Relaxed structures: amorphous P0.5Si0.5O1.64N0.41 on GaN

The learned potential PET-MAD made the insulator by melting and quenching. DFT then relaxed each cell, the stacks only partly.

A periodic stack with two interfaces, and hydrogen caps where the channel is cut (Ga120H18N138O72P20Si20), relaxed in r2SCAN:
388
Lattice="9.5674 5.5237 0 -9.5674 5.5237 0 0 0 48.267" pbc="T T T"
Ga -1.642 2.781 0.017
Ga 3.155 5.464 0.013
Ga 6.379 5.504 0.036
Ga 0.004 11.013 0.021
Ga -3.143 5.549 0.135
Ga -0.031 5.531 0.186
Ga 1.579 2.751 0.349
N 4.756 4.508 0.528
N -7.895 4.579 0.451
N -0.044 1.84 0.618
N 3.205 7.315 0.6
N 0.019 7.405 0.603
N 6.31 7.392 0.564
N 1.566 4.598 0.729
N -4.717 4.655 0.746
N -6.437 7.314 0.683
N -3.141 7.407 0.657
N -1.596 4.579 0.765
N 7.976 4.64 0.751
Ga -7.943 4.597 2.489
Ga 4.781 4.581 2.547
Ga -0.023 1.83 2.621
Ga -4.784 4.614 2.625
Ga 7.973 4.603 2.635
Ga -6.366 7.34 2.613
Ga -3.179 7.377 2.595
Ga 0.004 7.392 2.573
Ga 3.189 7.366 2.564
Ga 6.358 7.375 2.559
Ga -1.605 4.599 2.66
Ga 1.594 4.614 2.67
N 0 0 3.237
N -4.784 2.762 3.237
N -1.595 2.762 3.237
N 1.595 2.762 3.237
N 4.784 2.762 3.237
N -6.378 5.524 3.237
N -3.189 5.524 3.237
N 0 5.524 3.237
N 3.189 5.524 3.237
N 6.378 5.524 3.237
N -1.595 8.286 3.237
N 1.595 8.286 3.237
Ga 0 0 5.194
Ga -4.784 2.762 5.194
Ga -1.595 2.762 5.194
Ga 1.595 2.762 5.194
Ga 4.784 2.762 5.194
Ga -6.378 5.524 5.194
Ga -3.189 5.524 5.194
Ga 0 5.524 5.194
Ga 3.189 5.524 5.194
Ga 6.378 5.524 5.194
Ga -1.595 8.286 5.194
Ga 1.595 8.286 5.194
N -3.189 1.841 5.835
N 0 1.841 5.835
N 3.189 1.841 5.835
N -7.973 4.603 5.835
N -4.784 4.603 5.835
N -1.595 4.603 5.835
N 1.595 4.603 5.835
N 4.784 4.603 5.835
N 7.973 4.603 5.835
N -3.189 7.365 5.835
N 0 7.365 5.835
N 3.189 7.365 5.835
Ga -3.189 1.841 7.792
Ga 0 1.841 7.792
Ga 3.189 1.841 7.792
Ga -7.973 4.603 7.792
Ga -4.784 4.603 7.792
Ga -1.595 4.603 7.792
Ga 1.595 4.603 7.792
Ga 4.784 4.603 7.792
Ga 7.973 4.603 7.792
Ga -3.189 7.365 7.792
Ga 0 7.365 7.792
Ga 3.189 7.365 7.792
N 0 0 8.432
N -4.784 2.762 8.432
N -1.595 2.762 8.432
N 1.595 2.762 8.432
N 4.784 2.762 8.432
N -6.378 5.524 8.432
N -3.189 5.524 8.432
N 0 5.524 8.432
N 3.189 5.524 8.432
N 6.378 5.524 8.432
N -1.595 8.286 8.432
N 1.595 8.286 8.432
Ga 0 0 10.389
Ga -4.784 2.762 10.389
Ga -1.595 2.762 10.389
Ga 1.595 2.762 10.389
Ga 4.784 2.762 10.389
Ga -6.378 5.524 10.389
Ga -3.189 5.524 10.389
Ga 0 5.524 10.389
Ga 3.189 5.524 10.389
Ga 6.378 5.524 10.389
Ga -1.595 8.286 10.389
Ga 1.595 8.286 10.389
N -3.189 1.841 11.029
N 0 1.841 11.029
N 3.189 1.841 11.029
N -7.973 4.603 11.029
N -4.784 4.603 11.029
N -1.595 4.603 11.029
N 1.595 4.603 11.029
N 4.784 4.603 11.029
N 7.973 4.603 11.029
N -3.189 7.365 11.029
N 0 7.365 11.029
N 3.189 7.365 11.029
H -3.189 1.841 12.049
H 0 1.841 12.049
H 3.189 1.841 12.049
H -7.973 4.603 12.049
H -1.595 4.603 12.049
H 4.784 4.603 12.049
H -3.189 7.365 12.049
H 0 7.365 12.049
H 3.189 7.365 12.049
H -3.189 1.841 16.009
H 0 1.841 16.009
H 3.189 1.841 16.009
H -7.973 4.603 16.009
H -1.595 4.603 16.009
H 4.784 4.603 16.009
H -3.189 7.365 16.009
H 0 7.365 16.009
H 3.189 7.365 16.009
N -3.189 1.841 17.029
N 0 1.841 17.029
N 3.189 1.841 17.029
N -7.973 4.603 17.029
N -4.784 4.603 17.029
N -1.595 4.603 17.029
N 1.595 4.603 17.029
N 4.784 4.603 17.029
N 7.973 4.603 17.029
N -3.189 7.365 17.029
N 0 7.365 17.029
N 3.189 7.365 17.029
Ga 0 0 17.669
Ga -4.784 2.762 17.669
Ga -1.595 2.762 17.669
Ga 1.595 2.762 17.669
Ga 4.784 2.762 17.669
Ga -6.378 5.524 17.669
Ga -3.189 5.524 17.669
Ga 0 5.524 17.669
Ga 3.189 5.524 17.669
Ga 6.378 5.524 17.669
Ga -1.595 8.286 17.669
Ga 1.595 8.286 17.669
N 0 0 19.626
N -4.784 2.762 19.626
N -1.595 2.762 19.626
N 1.595 2.762 19.626
N 4.784 2.762 19.626
N -6.378 5.524 19.626
N -3.189 5.524 19.626
N 0 5.524 19.626
N 3.189 5.524 19.626
N 6.378 5.524 19.626
N -1.595 8.286 19.626
N 1.595 8.286 19.626
Ga -3.189 1.841 20.266
Ga 0 1.841 20.266
Ga 3.189 1.841 20.266
Ga -7.973 4.603 20.266
Ga -4.784 4.603 20.266
Ga -1.595 4.603 20.266
Ga 1.595 4.603 20.266
Ga 4.784 4.603 20.266
Ga 7.973 4.603 20.266
Ga -3.189 7.365 20.266
Ga 0 7.365 20.266
Ga 3.189 7.365 20.266
N -3.189 1.841 22.223
N 0 1.841 22.223
N 3.189 1.841 22.223
N -7.973 4.603 22.223
N -4.784 4.603 22.223
N -1.595 4.603 22.223
N 1.595 4.603 22.223
N 4.784 4.603 22.223
N 7.973 4.603 22.223
N -3.189 7.365 22.223
N 0 7.365 22.223
N 3.189 7.365 22.223
Ga 0 0 22.863
Ga -4.784 2.762 22.863
Ga -1.595 2.762 22.863
Ga 1.595 2.762 22.863
Ga 4.784 2.762 22.863
Ga -6.378 5.524 22.863
Ga -3.189 5.524 22.863
Ga 0 5.524 22.863
Ga 3.189 5.524 22.863
Ga 6.378 5.524 22.863
Ga -1.595 8.286 22.863
Ga 1.595 8.286 22.863
N 0 0 24.82
N -4.784 2.762 24.82
N -1.595 2.762 24.82
N 1.595 2.762 24.82
N 4.784 2.762 24.82
N -6.378 5.524 24.82
N -3.189 5.524 24.82
N 0 5.524 24.82
N 3.189 5.524 24.82
N 6.378 5.524 24.82
N -1.595 8.286 24.82
N 1.595 8.286 24.82
Ga 0.007 7.378 25.407
Ga 3.193 7.36 25.448
Ga 6.382 7.361 25.414
Ga -0.001 1.838 25.496
Ga 3.185 1.859 25.518
Ga -7.962 4.597 25.465
Ga -4.789 4.592 25.485
Ga -1.604 4.597 25.458
Ga 1.601 4.597 25.476
Ga 4.787 4.612 25.474
Ga -3.208 7.38 25.465
Ga -1.584 10.12 25.486
N -3.15 1.829 27.275
N 0.033 7.393 27.327
N -7.908 4.566 27.4
N 1.566 4.616 27.443
N 4.798 4.649 27.4
N -3.263 7.402 27.417
N 3.202 7.351 27.359
N -0.012 1.816 27.45
N 3.161 1.9 27.5
N -4.775 4.576 27.474
N -1.618 4.637 27.46
N -1.534 10.047 27.454
Ga -0.025 5.584 27.875
Ga 6.431 5.53 28.018
Ga -3.23 5.571 28.008
Ga -1.589 8.196 28.029
Ga 1.641 8.241 28.002
Ga 4.827 8.191 28.024
Ga -1.625 2.734 28.062
Ga -6.364 5.549 28.081
Ga 3.223 5.552 28.084
Ga 0.048 11.009 28.074
Ga 1.519 2.788 28.186
Ga 4.756 2.862 28.154
O -1.431 7.064 29.523
O 6.907 5.764 29.74
O 4.91 7.414 29.657
O -2.125 2.822 29.786
O -8.891 5.253 29.787
O 1.604 7.546 29.764
O 1.026 2.942 29.947
O 4.835 3.363 29.933
N 2.984 5.364 29.955
N -6.296 5.719 29.994
O -3.743 6.102 30.025
Si 6.396 7.215 30.286
P 1.998 6.405 30.671
P -7.731 5.283 30.807
Si -2.243 6.455 30.756
Si 3.919 4.244 30.913
P -4.962 5.337 30.879
O 0.677 5.669 31.05
O -4.536 3.967 31.08
O -1.679 5.021 31.24
Si 1.418 2.708 31.499
O 2.097 9.573 31.551
O 2.901 3.301 31.744
N 1.484 1.006 31.821
O 6.402 7.122 31.926
O -2.298 7.417 32.043
O 4.524 5.213 32.102
O 2.534 6.853 32.058
Si -0.34 4.975 32.17
O -5.035 6.2 32.207
O 7.135 4.652 32.433
N 0.356 3.529 32.716
O -0.939 1.12 32.775
P 7.172 6.063 32.78
Si 3.595 6.096 33.072
Si 0.558 0.545 33.163
O -0.684 6.012 33.385
O 0.381 10.037 33.458
P -1.965 6.99 33.572
O -4.891 4.239 33.739
P -4.659 5.873 33.774
O 4.195 7.391 33.9
N -3.144 6.042 34.028
O 2.964 5.143 34.172
O 6.652 6.398 34.231
O 1.098 1.525 34.336
Si 0.318 2.951 34.437
N -1.623 8.2 34.445
P 4.028 8.712 34.638
O -5.688 6.442 34.653
Si -0.53 9.395 34.654
O 2.568 9.064 34.94
O -1.075 2.478 35.175
O 1.004 4.042 35.406
O 8.594 5.21 35.498
Si 2.039 5.296 35.517
Si 7.712 6.586 35.484
N 1.308 6.779 35.489
P 1.183 8.282 35.625
O -4.761 3.093 35.96
O 3.021 5.164 36.814
O 6.871 6.656 36.812
P -4.562 6.982 37.017
O -4.168 5.397 37.138
O 1.23 8.848 37.085
Si -4.604 3.866 37.445
O -6.041 3.839 38.146
N -0.807 6.464 38.076
N -1.576 7.24 38.139
N -5.465 7.387 38.218
O -3.534 3.048 38.287
Si 3.393 5.765 38.268
Si 6.405 6.941 38.342
O 4.931 6.185 38.438
Si 2.134 8.589 38.421
O 2.425 7.024 38.623
O 3.023 4.589 39.326
N 7.546 6.549 39.426
O 1.277 9.239 39.598
O -6.988 5.92 39.674
P -5.744 6.835 39.703
N -4.409 6.17 40.245
O 0.885 3.832 40.311
O -1.958 4.943 40.468
O 3.231 2.522 40.593
P 2.439 3.962 40.616
Si -8.05 5.007 40.575
O 0.178 0.39 40.663
P -1.267 1.098 40.775
P -3.533 5.042 40.955
Si -0.641 3.991 41.118
N -1.124 2.482 41.523
O 7.605 5.549 41.753
O 2.757 4.616 41.883
N -7.281 4.52 41.957
O -0.194 5.106 42.262
O -3.13 6.338 42.496
O 3.726 7.863 42.482
P 2.368 8.747 42.766
O -2.995 8.877 42.816
O 1.259 7.801 42.994
Si 6.966 5.018 43.11
O 5.566 5.906 43.318
P -2.695 7.469 43.33
Si -0.31 5.851 43.637
Si 4.497 7.028 43.641
O -1.197 7.259 43.749
O 2.823 9.295 44.343
N 7.976 4.928 44.377
O -1.362 4.796 44.484
O -4.455 2.746 44.619
O 1.028 5.729 44.571
O -4.776 5.235 44.71
O 3.365 6.456 44.678
O -3.542 7.401 44.725
P -5.447 3.831 45.158
P 2.11 6.248 45.535
P -4.102 6.292 45.688
P 7.951 4.8 45.894
P -1.56 4.673 45.995
O 1.632 7.472 46.306
O -1.725 3.219 46.446
O 2.552 5.152 46.52
O 6.64 5.442 46.507
N -2.884 5.531 46.464
O 9.195 5.536 46.511
O -1.57 8.839 46.47
N -5.666 3.806 46.713
O -0.341 5.306 46.659
N -5.136 6.864 46.729
Ga -6.156 5.468 47.952
Ga 1.652 8.22 48.089
Ga -4.854 2.882 48.213
Ga -4.817 8.11 48.19
Ga -1.58 8.371 48.261

A periodic stack with two interfaces, and hydrogen caps where the channel is cut (Ga120H18N138O72P20Si20), relaxed in r2SCAN:
388
Lattice="9.5674 5.5237 0 -9.5674 5.5237 0 0 0 48.6649" pbc="T T T"
Ga -0.021 0.06 0
Ga 1.592 2.733 0.044
Ga -1.688 2.825 0.007
Ga -3.096 5.566 0.047
Ga 0.029 5.515 0.079
Ga 1.475 8.323 0.078
Ga 6.401 5.547 0.26
N -6.288 7.349 0.469
N -0.053 1.883 0.631
N -4.704 4.54 0.565
N -7.978 4.648 0.623
N 1.633 4.556 0.631
N -3.119 7.43 0.605
N 3.118 7.383 0.559
N -3.243 1.873 0.696
N -1.543 4.617 0.721
N 4.753 4.64 0.664
N -1.544 10.117 0.673
N 0.002 7.336 0.758
Ga -0.017 1.849 2.594
Ga -3.201 1.863 2.623
Ga -7.976 4.609 2.601
Ga -4.764 4.582 2.555
Ga -1.584 4.604 2.627
Ga 1.603 4.603 2.589
Ga 4.765 4.603 2.609
Ga -6.357 7.363 2.551
Ga -3.175 7.378 2.575
Ga 3.185 7.366 2.558
Ga -1.577 10.113 2.618
Ga -0.005 7.361 2.654
N 0 0 3.237
N -4.784 2.762 3.237
N -1.595 2.762 3.237
N 1.595 2.762 3.237
N 4.784 2.762 3.237
N -6.378 5.524 3.237
N -3.189 5.524 3.237
N 0 5.524 3.237
N 3.189 5.524 3.237
N 6.378 5.524 3.237
N -1.595 8.286 3.237
N 1.595 8.286 3.237
Ga 0 0 5.194
Ga -4.784 2.762 5.194
Ga -1.595 2.762 5.194
Ga 1.595 2.762 5.194
Ga 4.784 2.762 5.194
Ga -6.378 5.524 5.194
Ga -3.189 5.524 5.194
Ga 0 5.524 5.194
Ga 3.189 5.524 5.194
Ga 6.378 5.524 5.194
Ga -1.595 8.286 5.194
Ga 1.595 8.286 5.194
N -3.189 1.841 5.835
N 0 1.841 5.835
N 3.189 1.841 5.835
N -7.973 4.603 5.835
N -4.784 4.603 5.835
N -1.595 4.603 5.835
N 1.595 4.603 5.835
N 4.784 4.603 5.835
N 7.973 4.603 5.835
N -3.189 7.365 5.835
N 0 7.365 5.835
N 3.189 7.365 5.835
Ga -3.189 1.841 7.791
Ga 0 1.841 7.791
Ga 3.189 1.841 7.791
Ga -7.973 4.603 7.791
Ga -4.784 4.603 7.791
Ga -1.595 4.603 7.791
Ga 1.595 4.603 7.791
Ga 4.784 4.603 7.791
Ga 7.973 4.603 7.791
Ga -3.189 7.365 7.791
Ga 0 7.365 7.791
Ga 3.189 7.365 7.791
N 0 0 8.432
N -4.784 2.762 8.432
N -1.595 2.762 8.432
N 1.595 2.762 8.432
N 4.784 2.762 8.432
N -6.378 5.524 8.432
N -3.189 5.524 8.432
N 0 5.524 8.432
N 3.189 5.524 8.432
N 6.378 5.524 8.432
N -1.595 8.286 8.432
N 1.595 8.286 8.432
Ga 0 0 10.389
Ga -4.784 2.762 10.389
Ga -1.595 2.762 10.389
Ga 1.595 2.762 10.389
Ga 4.784 2.762 10.389
Ga -6.378 5.524 10.389
Ga -3.189 5.524 10.389
Ga 0 5.524 10.389
Ga 3.189 5.524 10.389
Ga 6.378 5.524 10.389
Ga -1.595 8.286 10.389
Ga 1.595 8.286 10.389
N -3.189 1.841 11.029
N 0 1.841 11.029
N 3.189 1.841 11.029
N -7.973 4.603 11.029
N -4.784 4.603 11.029
N -1.595 4.603 11.029
N 1.595 4.603 11.029
N 4.784 4.603 11.029
N 7.973 4.603 11.029
N -3.189 7.365 11.029
N 0 7.365 11.029
N 3.189 7.365 11.029
H -3.189 1.841 12.049
H 0 1.841 12.049
H 3.189 1.841 12.049
H -7.973 4.603 12.049
H -1.595 4.603 12.049
H 4.784 4.603 12.049
H -3.189 7.365 12.049
H 0 7.365 12.049
H 3.189 7.365 12.049
H -3.189 1.841 16.009
H 0 1.841 16.009
H 3.189 1.841 16.009
H -7.973 4.603 16.009
H -1.595 4.603 16.009
H 4.784 4.603 16.009
H -3.189 7.365 16.009
H 0 7.365 16.009
H 3.189 7.365 16.009
N -3.189 1.841 17.029
N 0 1.841 17.029
N 3.189 1.841 17.029
N -7.973 4.603 17.029
N -4.784 4.603 17.029
N -1.595 4.603 17.029
N 1.595 4.603 17.029
N 4.784 4.603 17.029
N 7.973 4.603 17.029
N -3.189 7.365 17.029
N 0 7.365 17.029
N 3.189 7.365 17.029
Ga 0 0 17.669
Ga -4.784 2.762 17.669
Ga -1.595 2.762 17.669
Ga 1.595 2.762 17.669
Ga 4.784 2.762 17.669
Ga -6.378 5.524 17.669
Ga -3.189 5.524 17.669
Ga 0 5.524 17.669
Ga 3.189 5.524 17.669
Ga 6.378 5.524 17.669
Ga -1.595 8.286 17.669
Ga 1.595 8.286 17.669
N 0 0 19.626
N -4.784 2.762 19.626
N -1.595 2.762 19.626
N 1.595 2.762 19.626
N 4.784 2.762 19.626
N -6.378 5.524 19.626
N -3.189 5.524 19.626
N 0 5.524 19.626
N 3.189 5.524 19.626
N 6.378 5.524 19.626
N -1.595 8.286 19.626
N 1.595 8.286 19.626
Ga -3.189 1.841 20.266
Ga 0 1.841 20.266
Ga 3.189 1.841 20.266
Ga -7.973 4.603 20.266
Ga -4.784 4.603 20.266
Ga -1.595 4.603 20.266
Ga 1.595 4.603 20.266
Ga 4.784 4.603 20.266
Ga 7.973 4.603 20.266
Ga -3.189 7.365 20.266
Ga 0 7.365 20.266
Ga 3.189 7.365 20.266
N -3.189 1.841 22.223
N 0 1.841 22.223
N 3.189 1.841 22.223
N -7.973 4.603 22.223
N -4.784 4.603 22.223
N -1.595 4.603 22.223
N 1.595 4.603 22.223
N 4.784 4.603 22.223
N 7.973 4.603 22.223
N -3.189 7.365 22.223
N 0 7.365 22.223
N 3.189 7.365 22.223
Ga 0 0 22.863
Ga -4.784 2.762 22.863
Ga -1.595 2.762 22.863
Ga 1.595 2.762 22.863
Ga 4.784 2.762 22.863
Ga -6.378 5.524 22.863
Ga -3.189 5.524 22.863
Ga 0 5.524 22.863
Ga 3.189 5.524 22.863
Ga 6.378 5.524 22.863
Ga -1.595 8.286 22.863
Ga 1.595 8.286 22.863
N 0 0 24.82
N -4.784 2.762 24.82
N -1.595 2.762 24.82
N 1.595 2.762 24.82
N 4.784 2.762 24.82
N -6.378 5.524 24.82
N -3.189 5.524 24.82
N 0 5.524 24.82
N 3.189 5.524 24.82
N 6.378 5.524 24.82
N -1.595 8.286 24.82
N 1.595 8.286 24.82
Ga -3.184 1.842 25.43
Ga -0.001 1.834 25.453
Ga 3.18 1.837 25.465
Ga -7.976 4.609 25.47
Ga -4.793 4.606 25.468
Ga -1.591 4.619 25.519
Ga 1.596 4.621 25.473
Ga 4.776 4.594 25.496
Ga -3.206 7.351 25.508
Ga 0.003 7.371 25.473
Ga 3.188 7.358 25.485
Ga -1.595 10.119 25.45
N 6.394 7.355 27.336
N -0.016 1.812 27.377
N 3.127 1.839 27.397
N -8.012 4.632 27.41
N -4.847 4.597 27.392
N 1.597 4.664 27.409
N 3.186 7.344 27.44
N -0.001 7.412 27.41
N -1.628 10.079 27.383
N 4.769 4.563 27.483
N -1.578 4.656 27.52
N -3.258 7.308 27.497
Ga -1.596 2.757 28.029
Ga 1.535 2.794 27.994
Ga 6.373 5.535 27.979
Ga 9.51 5.51 28.031
Ga -1.635 8.247 28.027
Ga 4.802 8.268 27.984
Ga -6.432 5.534 28.083
Ga 3.192 5.517 28.141
Ga 0.054 5.605 28.129
Ga -4.869 8.229 28.109
Ga 1.606 8.335 28.067
Ga -3.265 5.443 28.179
O -4.326 2.606 29.738
O 1.354 3.252 29.713
O -1.335 2.583 29.767
O 6.614 5.546 29.808
O -1.753 7.866 29.846
O -3.694 5.027 29.941
O 9.154 5.284 29.881
O 0.509 6.21 29.908
O -5.337 7.88 29.929
N 1.764 8.524 29.945
O 3.541 5.448 29.982
N -6.62 5.582 30.001
P 7.853 5.434 30.677
P -4.007 3.722 30.787
P -6.012 6.842 30.833
P 1.106 7.294 30.831
Si -6.945 4.149 30.946
Si 1.384 3.13 31.285
Si -1.534 2.665 31.356
P -1.695 8.096 31.361
O -5.43 3.817 31.49
P 3.128 5.578 31.455
O -1.966 9.675 31.546
O -1.619 0.998 31.745
O 2.343 1.846 31.652
N -2.912 3.415 31.834
N 2.238 6.814 31.819
N -0.093 7.956 31.827
O 2.331 4.313 31.887
O -5.018 6.4 31.929
O -0.063 3.085 31.977
N -2.661 7.322 32.234
O 1.698 9.861 32.277
O 4.409 5.544 32.355
O 4.794 3.081 32.969
P -4.038 7.183 33.011
Si 0.591 8.999 33.107
Si 4.823 4.553 33.633
O -0.561 9.936 33.742
O 6.323 4.843 34.155
O 1.318 8.1 34.231
O -4.103 6.525 34.295
O 3.7 4.775 34.799
Si 7.828 4.869 34.766
O 1.939 1.68 34.881
P 2.048 4.9 34.91
O -1.491 0.896 35.196
O -1.287 7.202 35.177
O -1.715 3.376 35.72
P 1.781 7.833 35.712
O 1.881 6.235 35.822
O 3.008 8.483 36.118
O -1.577 9.534 36.128
P -1.36 2.065 36.208
P 1.622 2.289 36.157
O 1.795 3.866 36.216
P -1.077 8.019 36.369
O 0.539 8.221 36.61
O 0.159 1.947 36.726
O 2.47 1.821 37.418
O -2.156 1.547 37.51
N -1.667 7.61 37.777
O -1.693 3.739 38.939
Si 2.224 2.123 38.99
Si -2.318 2.214 38.99
O 0.947 3.094 39.07
P -1.685 8.316 39.155
O 5.733 7.477 39.614
O -0.766 9.381 39.609
O 3.381 2.931 39.769
Si -0.415 3.309 39.867
O -7.516 6.25 39.866
N -3.196 8.371 39.928
N -1.102 1.763 40.221
N -2.205 7.194 40.351
O -6.053 4.361 40.849
O -0.093 4.456 41.017
P -6.757 5.6 41.094
P 5.619 7.014 41.15
N 6.451 5.543 41.16
Si 6.117 3.893 41.299
Si 3.365 2.837 41.403
O 4.103 6.903 41.422
Si -1.801 1.153 41.652
O -5.886 6.761 41.71
O 1.956 5.713 41.848
O 4.606 3.75 41.898
P -1.69 7.37 41.906
N -3.024 2.262 42.146
N 1.893 3.174 42.124
P 1.06 4.459 42.084
O -7.897 5.425 42.209
O -0.246 7.361 42.198
O -2.473 8.641 42.422
Si 2.946 6.78 42.545
O -2.249 6.104 42.725
O 2.13 8.144 42.742
O -0.827 0.586 42.796
O 0.253 4.811 43.386
Si -8.954 5.733 43.362
Si -1.141 5.576 43.808
O 3.462 6.417 44.062
Si 1.753 8.684 44.186
N 0.49 9.803 44.361
N 1.094 1.429 44.469
O -6.357 3.854 44.609
O -1.817 4.421 44.711
O -0.878 6.796 44.854
O 5.283 5.318 45.162
O 1.531 7.557 45.349
O -2.036 9.842 45.349
O -4.214 4.463 45.574
Si 3.975 6.308 45.606
Si -0.439 9.824 45.801
P 0.821 1.382 45.947
P -5.55 3.81 45.908
Si -2.627 4.426 46.076
P 6.242 4.648 46.145
Si 0.14 7.062 46.058
N 4.279 7.846 46.483
N 0.03 0.216 46.714
O 3.275 5.413 46.745
O 1.384 2.458 46.844
O 5.705 3.396 46.85
O -6.34 4.696 46.907
O -2.249 3.124 46.952
O -2.581 5.768 46.977
O 0.389 5.802 46.992
N -0.294 8.516 46.955
O 6.623 5.749 47.126
Ga 4.756 8.175 48.48
Ga 4.92 2.865 48.592
Ga 3.151 5.525 48.563
Ga -1.465 8.3 48.593
Ga -6.306 5.434 48.65
